Relaxed surfaces of HfZrO4 (P21/c)

Miller indices refer to the conventional cell with roughly a = 10.1 Å, b = 5.2 Å, c = 5.3 Å, beta = 90.0°. A slab's termination, or an adsorbate's site, needn't be the most stable one. Unless it was free, the lattice is the bulk crystal's, which may come from another functional.

A (210) slab (12 Hf, 48 O and 12 Zr atoms), relaxed in r2SCAN:
72
Lattice="5.3079 0 0 0.0037 14.533 0 0 0 24.4987" pbc="T T F"
O 3.05 6.143 7.648
O 0.519 6.178 7.585
O 2.127 13.373 7.569
O 4.924 13.354 7.628
O 3.306 3.14 7.715
O 4.673 10.354 7.753
Zr 0.827 0.501 7.936
O 0.699 2.593 7.89
O 1.965 9.845 7.92
Hf 1.83 7.783 7.992
Zr 1.862 4.457 8.071
Hf 0.795 11.679 8.101
O 4.505 0.815 9.098
Hf 4.494 6.29 9.2
O 3.458 8.083 9.152
Zr 3.476 13.531 9.167
Zr 4.42 2.873 9.332
Hf 3.554 10.119 9.36
O 1.874 0.413 9.561
O 0.79 7.665 9.612
O 0.484 4.555 9.69
O 2.189 11.778 9.685
O 3.13 4.657 9.754
O 4.849 11.891 9.755
O 3.138 2.43 11.134
O 4.829 9.667 11.14
O 0.495 2.4 11.162
O 2.162 9.633 11.18
O 4.512 6.647 11.3
O 3.455 13.915 11.276
Hf 1.82 4.144 11.453
Zr 0.852 11.393 11.469
Zr 1.847 0.721 11.644
Hf 0.808 7.963 11.668
O 1.84 6.18 11.792
O 0.823 13.452 11.774
O 3.476 4.392 12.707
O 4.495 11.654 12.725
Hf 4.507 2.609 12.831
Zr 3.468 9.851 12.854
Hf 3.495 6.429 13.046
Zr 4.467 13.713 13.029
O 0.803 3.925 13.198
O 1.864 11.191 13.223
O 3.153 0.939 13.319
O 4.82 8.173 13.336
O 0.487 0.905 13.359
O 2.177 8.143 13.365
O 2.185 5.916 14.744
O 0.469 13.214 14.744
O 4.831 6.018 14.809
O 3.13 13.328 14.813
O 4.525 2.908 14.887
O 3.441 10.16 14.938
Hf 1.761 0.453 15.138
Zr 0.895 7.699 15.167
O 1.857 2.49 15.347
Hf 0.821 4.283 15.298
Zr 1.843 11.575 15.332
O 0.81 9.757 15.401
Zr 3.453 6.115 16.428
Hf 4.524 13.427 16.397
Hf 3.485 2.789 16.507
O 3.35 0.727 16.579
O 4.617 7.979 16.609
Zr 4.488 10.072 16.563
O 0.642 0.219 16.746
O 2.01 7.433 16.784
O 2.265 4.43 16.85
O 4.796 4.395 16.914
O 3.192 11.733 16.93
O 0.394 11.751 16.871
